Relaxed structures: amorphous Co53Fe24Y18Si5

A learned potential made each cell by melting and quenching, and DFT then relaxed it at 0 K.

A cell of the glass, with its volume free (Co52Fe24Si5Y18), relaxed in r2SCAN:
99
Lattice="11.3435 0 0 0 11.3435 0 0 0 11.3435" pbc="T T T"
Y 0.578 8.491 0.061
Si 3.428 9.425 0.097
Fe 10.784 1.733 0.343
Co 5.103 4.241 0.357
Fe 0.093 4.041 0.568
Co 10.131 6.249 0.675
Co 5.884 1.599 0.761
Co 1.681 2.153 0.919
Co 9.15 3.898 1.108
Co 5.497 6.577 1.208
Fe 8.569 1.471 1.303
Co 1.442 6.072 1.304
Co 6.903 4.923 1.738
Co 7.487 7.486 1.714
Si 3.839 2.923 1.757
Co 2.648 7.974 1.84
Co 4.898 8.677 1.911
Y 3.828 0.096 2.055
Co 9.637 8.188 2.079
Y 7.357 10.278 2.112
Y 11.184 10.954 2.336
Co 1.748 3.994 2.359
Fe 11.073 5.234 2.678
Co 8.841 5.672 2.707
Co 1.704 1.648 3.186
Y 3.996 5.52 3.16
Y 6.788 2.768 3.282
Y 10.477 2.638 3.365
Y 0.569 7.613 3.812
Co 6.057 7.764 3.867
Co 3.624 8.389 3.891
Co 8.574 0.454 3.969
Co 9.465 9.632 4.006
Co 3.492 2.778 4.095
Si 8.523 7.466 4.141
Co 6.9 5.569 4.242
Fe 5.376 10.065 4.306
Co 1.336 4.663 4.547
Fe 5.156 1.11 4.859
Y 2.456 10.72 4.869
Co 7.499 9.348 5.12
Co 2.849 6.811 5.333
Co 5.207 3.676 5.437
Y 9.71 5.039 5.44
Co 1.616 2.17 5.488
Fe 7.132 0.121 5.893
Co 5.087 5.99 5.864
Y 10.406 0.352 5.966
Co 8.068 2.333 5.988
Fe 4.802 8.445 6.03
Co 2.996 4.437 6.213
Co 7.237 7.077 6.193
Fe 7.096 4.536 6.443
Co 3.733 2.086 6.471
Co 1.012 6.13 6.513
Fe 1.763 8.509 6.546
Co 4.767 11.04 6.653
Y 9.964 8.278 6.752
Co 0.667 3.712 6.882
Si 6.053 2.027 7.126
Fe 2.376 0.373 7.342
Fe 6.682 9.255 7.394
Fe 3.389 6.703 7.552
Co 0.532 1.563 7.83
Fe 9.806 2.939 7.76
Co 0.714 10.149 7.918
Co 8.514 5.729 7.957
Fe 8.141 1.082 8.082
Fe 10.857 5.31 8.15
Co 5.74 7.122 8.06
Fe 2.438 2.772 8.46
Y 4.861 4.301 8.537
Co 4.225 1.144 8.647
Co 7.683 3.522 8.565
Co 1.935 5.072 8.557
Fe 1.021 7.447 8.589
Y 3.607 9.42 8.555
Co 6.205 11.191 8.558
Co 8.105 7.908 8.687
Co 10.267 0.413 9.005
Si 8.333 10.178 9.061
Co 10.409 9.314 9.303
Co 6.211 2.015 9.659
Co 0.201 3.113 9.65
Fe 10.024 6.957 9.657
Fe 9.661 4.407 10.096
Y 1.661 0.323 10.241
Fe 8.954 2.081 10.2
Co 0.626 5.722 10.361
Y 7.326 5.919 10.497
Y 6.148 8.884 10.554
Co 7.411 0.293 10.732
Y 3.478 6.567 10.68
Co 4.841 11.304 10.697
Fe 3.956 2.188 10.784
Co 2.354 3.909 10.807
Fe 8.938 8.519 11.203
Fe 9.635 10.913 11.189
Co 7.251 3.273 11.328

A cell of the glass, with its volume free (Co54Fe24Si5Y18), relaxed in r2SCAN:
101
Lattice="11.4086 0 0 0 11.4086 0 0 0 11.4086" pbc="T T T"
Fe 9.46 10.432 0.197
Co 4.79 2.023 0.306
Fe 3.817 5.994 0.371
Co 0.445 9.836 0.585
Y 1.98 0.955 0.701
Si 2.967 3.653 0.67
Y 1.1 7.005 0.831
Fe 4.293 8.297 0.794
Co 7.428 5.215 0.851
Co 9.482 6.447 1.137
Y 7.32 8.448 1.103
Fe 5.336 4.227 1.271
Fe 10.728 4.541 1.341
Y 10.064 1.578 1.356
Fe 6.753 2.137 1.757
Y 4.94 10.932 1.786
Co 2.433 9.515 1.882
Fe 7.883 11.193 2.045
Co 5.565 6.393 2.116
Co 1.205 3.642 2.272
Co 8.771 3.992 2.332
Co 2.921 5.174 2.444
Co 3.152 7.434 2.648
Co 0.714 10.943 2.598
Y 10.01 9.181 2.795
Fe 7.962 6.342 3.091
Y 4.11 2.474 3.212
Co 6.624 4.269 3.246
Co 1.233 1.822 3.586
Co 2.745 0.098 3.671
Co 10.536 3.187 3.807
Fe 4.608 5.275 3.985
Y 5.293 8.291 4.028
Co 7.424 10.106 4.008
Y 10.999 5.962 4.135
Fe 10.888 0.535 4.355
Y 7.757 1.616 4.364
Si 2.115 4.228 4.424
Co 2.325 6.512 4.565
Co 8.576 4.306 4.713
Co 8.331 8.062 4.716
Y 1.625 9.369 4.658
Fe 6.804 5.974 5.314
Y 5.03 0.004 5.412
Co 5.863 3.721 5.447
Si 9.215 10.546 5.421
Fe 0.653 2.636 5.696
Co 2.312 0.86 5.859
Co 9.733 2.014 5.942
Fe 3.538 3.024 6.078
Fe 8.887 6.358 6.384
Co 10.242 8.456 6.415
Fe 10.345 4.257 6.461
Si 1.213 7.313 6.462
Co 1.438 4.822 6.559
Y 4.115 6.384 6.568
Co 6.094 1.944 6.947
Fe 7.802 3.966 6.926
Y 7.234 9.179 6.991
Y 11.225 0.033 7.301
Co 8.165 0.724 7.375
Co 10.968 6.264 7.578
Co 3.697 1.325 7.799
Co 1.508 2.355 7.813
Co 5.534 4.13 7.802
Y 3.322 9.698 7.878
Fe 7.027 6.367 8.083
Co 9.999 2.675 8.168
Co 5.86 0.032 8.253
Fe 3.132 4.037 8.266
Fe 1.965 6.298 8.489
Fe 9.219 5.006 8.634
Co 9.23 7.578 8.579
Co 7.723 2.536 8.824
Fe 0.379 4.232 8.806
Si 5.401 7.919 8.868
Co 4.468 5.852 9.105
Y 0.44 8.529 9.135
Fe 9.241 10.083 9.117
Co 1.96 0.3 9.173
Fe 5.304 2.197 9.288
Co 6.898 4.678 9.672
Co 7.428 8.677 9.737
Co 9.478 1.067 9.817
Co 0.239 1.937 9.788
Co 2.777 2.484 9.978
Co 3.31 7.661 10.009
Co 4.123 0.232 10.152
Co 11.382 11.068 10.219
Co 2.251 5.061 10.304
Co 10.775 5.883 10.264
Co 4.692 4.084 10.441
Co 8.345 6.415 10.417
Co 5.081 9.536 10.379
Fe 9.532 3.625 10.613
Y 7.049 0.169 10.677
Co 5.895 6.688 10.856
Co 9.79 8.237 11.014
Co 2.682 9.759 10.956
Co 7.204 2.95 11.142
Co 0.707 3.628 11.226

A cell of the glass, with its volume free (Co52Fe24Si5Y18), relaxed in r2SCAN:
99
Lattice="11.322 0 0 0 11.322 0 0 0 11.322" pbc="T T T"
Fe 7.977 3.672 0.028
Co 2.892 9.585 0.13
Fe 8.002 1.097 0.201
Co 6.012 2.197 0.203
Co 10.067 7.045 0.159
Si 5.906 7.097 0.398
Co 10.259 9.452 0.459
Co 5.782 4.574 0.663
Fe 10.575 0.475 0.818
Co 7.96 8.213 0.855
Y 2.68 0.946 1.094
Co 0.125 3.075 1.119
Co 3.775 7.711 1.204
Y 2.795 4.786 1.339
Fe 0.099 5.452 1.432
Y 5.615 10.152 1.411
Co 7.67 5.902 1.618
Co 0.982 9.923 1.598
Co 9.192 2.111 1.924
Fe 1.479 7.639 1.867
Co 9.444 4.479 2.072
Fe 4.997 2.741 2.234
Co 4.934 6.041 2.216
Fe 8.477 10.305 2.212
Fe 7.046 1.21 2.523
Co 7.202 3.642 2.469
Co 3.115 9.561 2.618
Y 9.931 7.656 2.817
Fe 0.08 1.396 2.944
Co 10.701 10.471 3.136
Co 4.642 0.653 3.281
Co 0.144 3.863 3.478
Y 6.52 7.791 3.547
Co 1.112 6.224 3.606
Fe 3.353 7.25 3.688
Co 1.86 11.244 3.765
Co 1.332 8.799 3.915
Y 2.672 2.628 4.048
Co 9.237 3.047 4.148
Co 7.935 5.259 4.082
Fe 9.135 0.624 4.2
Fe 7 10.586 4.276
Y 5.145 4.802 4.556
Co 10.204 5.404 4.555
Co 8.992 9.457 4.759
Co 0.26 1.769 5.175
Y 6.554 1.957 5.26
Y 4.105 9.959 5.261
Co 11.151 7.513 5.394
Co 8.661 7.144 5.455
Co 2.448 0.729 5.939
Co 2.317 7.828 5.86
Y 0.097 10.337 5.965
Co 10.773 3.718 6.102
Y 1.742 5.221 6.07
Si 4.78 7.316 6.144
Fe 7.079 8.818 6.216
Co 8.343 4.091 6.283
Fe 9.486 1.807 6.413
Co 6.808 6.05 6.413
Co 8.47 11.021 6.447
Fe 4.02 3.029 6.733
Fe 9.982 5.933 6.915
Si 6.218 10.938 7.007
Co 4.337 0.853 7.24
Co 9.652 8.628 7.262
Co 6.098 3.983 7.404
Fe 4.302 5.317 7.504
Fe 0.739 7.506 7.62
Y 1.282 2.239 7.821
Co 5.409 8.815 7.943
Co 3.345 7.414 8.068
Co 7.911 7.361 8.06
Fe 9.981 3.32 8.41
Co 7.715 9.853 8.401
Y 2.483 10.101 8.426
Co 0.227 5.029 8.479
Fe 8.164 4.991 8.482
Y 7.4 2 8.682
Fe 5.84 6.597 8.772
Fe 2.453 5.116 8.923
Y 9.996 0.064 9.084
Co 10.1 6.694 9.113
Co 11.157 9.033 9.124
Y 3.992 2.883 9.673
Co 6.212 4.481 9.757
Y 5.333 11.031 9.763
Co 9.028 8.529 9.872
Co 6.644 8.503 10.046
Co 4.305 8.254 10.19
Co 4.186 5.889 10.32
Si 0.984 3.754 10.366
Y 1.439 7.257 10.448
Co 0.736 1.427 10.489
Fe 7.888 6.257 10.495
Co 9.928 2.469 10.684
Fe 10.081 4.828 10.658
Co 0.895 10.473 10.689
Si 7.961 10.209 10.982

A cell of the glass, with its volume free (Co54Fe24Si5Y18), relaxed in r2SCAN:
101
Lattice="11.4255 0 0 0 11.4255 0 0 0 11.4255" pbc="T T T"
Y 10.727 1.384 0.168
Co 8.724 7.852 0.247
Co 10.354 10.049 0.292
Co 8.69 5.483 0.442
Co 1.232 5.822 0.65
Fe 3.688 6.797 0.619
Co 10.877 4.246 0.766
Co 2.883 3.836 0.985
Co 6.246 6.93 1.013
Y 4.655 9.807 1.065
Co 8.668 3.093 1.265
Co 10.561 6.684 1.33
Y 5.658 2.144 1.678
Co 4.83 5.072 1.963
Co 7.186 4.737 2.087
Y 1.375 8.503 2.087
Co 7.068 8.806 2.174
Co 9.631 8.919 2.21
Co 11.112 10.949 2.349
Y 2.104 0.942 2.369
Fe 8.344 6.851 2.449
Co 1 3.717 2.496
Co 2.646 5.725 2.523
Fe 9.749 4.777 2.734
Co 4.405 7.693 2.737
Co 10.549 2.229 2.793
Y 8.367 11.42 2.983
Co 0.441 5.879 3.235
Co 3.366 3.372 3.302
Fe 6.252 6.499 3.521
Fe 8.063 2.979 3.572
Fe 4.663 0.623 3.828
Co 10.233 7.246 3.766
Co 5.911 3.92 3.882
Co 3.645 9.825 3.885
Co 5.984 10.099 3.88
Fe 4.119 5.568 4.321
Co 2.778 7.49 4.318
Fe 10.622 9.674 4.348
Si 1.486 10.238 4.413
Co 11.351 0.612 4.453
Co 10.921 3.79 4.504
Fe 8.179 5.251 4.559
Co 1.853 4.956 4.798
Co 9.45 1.822 4.949
Si 1.492 2.624 4.886
Co 6.716 1.198 4.953
Y 8.212 8.183 5.216
Co 2.532 0.654 5.264
Co 9.352 11.104 5.726
Si 6.028 5.495 5.765
Fe 10.298 5.752 5.758
Y 5.006 8.226 5.783
Y 4.35 2.803 5.852
Y 0.691 7.74 5.874
Fe 4.844 11.162 5.946
Co 7.167 3.367 6.01
Fe 9.471 3.641 6.39
Co 2.81 9.74 6.371
Co 7.028 10.538 6.423
Fe 0.527 10.364 6.65
Co 0.671 4.278 6.717
Fe 8.217 1.437 6.855
Co 8.031 5.618 7.087
Co 9.912 9.41 7.22
Y 11.309 1.451 7.357
Co 2.251 2.633 7.372
Y 3.252 5.729 7.398
Si 3.031 0.415 7.505
Co 9.745 7.15 7.75
Fe 5.927 4.294 7.876
Fe 0.414 6.156 8.135
Fe 6.146 6.661 8.129
Co 2.453 8.289 8.119
Fe 7.571 8.588 8.122
Co 8.499 10.874 8.196
Co 10.035 4.692 8.326
Co 8.028 3.481 8.457
Y 6.071 1.376 8.586
Co 0.235 8.441 8.737
Y 4.824 9.724 8.701
Si 3.939 3.386 8.881
Co 1.686 10.449 8.898
Fe 9.045 1.462 9.216
Fe 10.686 10.618 9.355
Fe 8.276 6.224 9.451
Co 9.352 8.656 9.632
Y 1.031 3.866 9.761
Co 4.516 7.177 9.87
Co 1.809 6.676 10.006
Co 10.55 6.173 10.234
Co 6.759 7.826 10.329
Y 3.105 1.082 10.374
Co 9.316 3.811 10.401
Co 3.395 5.03 10.435
Fe 2.627 8.733 10.521
Y 6.142 4.546 10.696
Y 7.759 10.583 10.949
Co 7.708 2.045 10.95
Fe 0.028 8.156 11.032
Fe 1.139 10.486 11.222
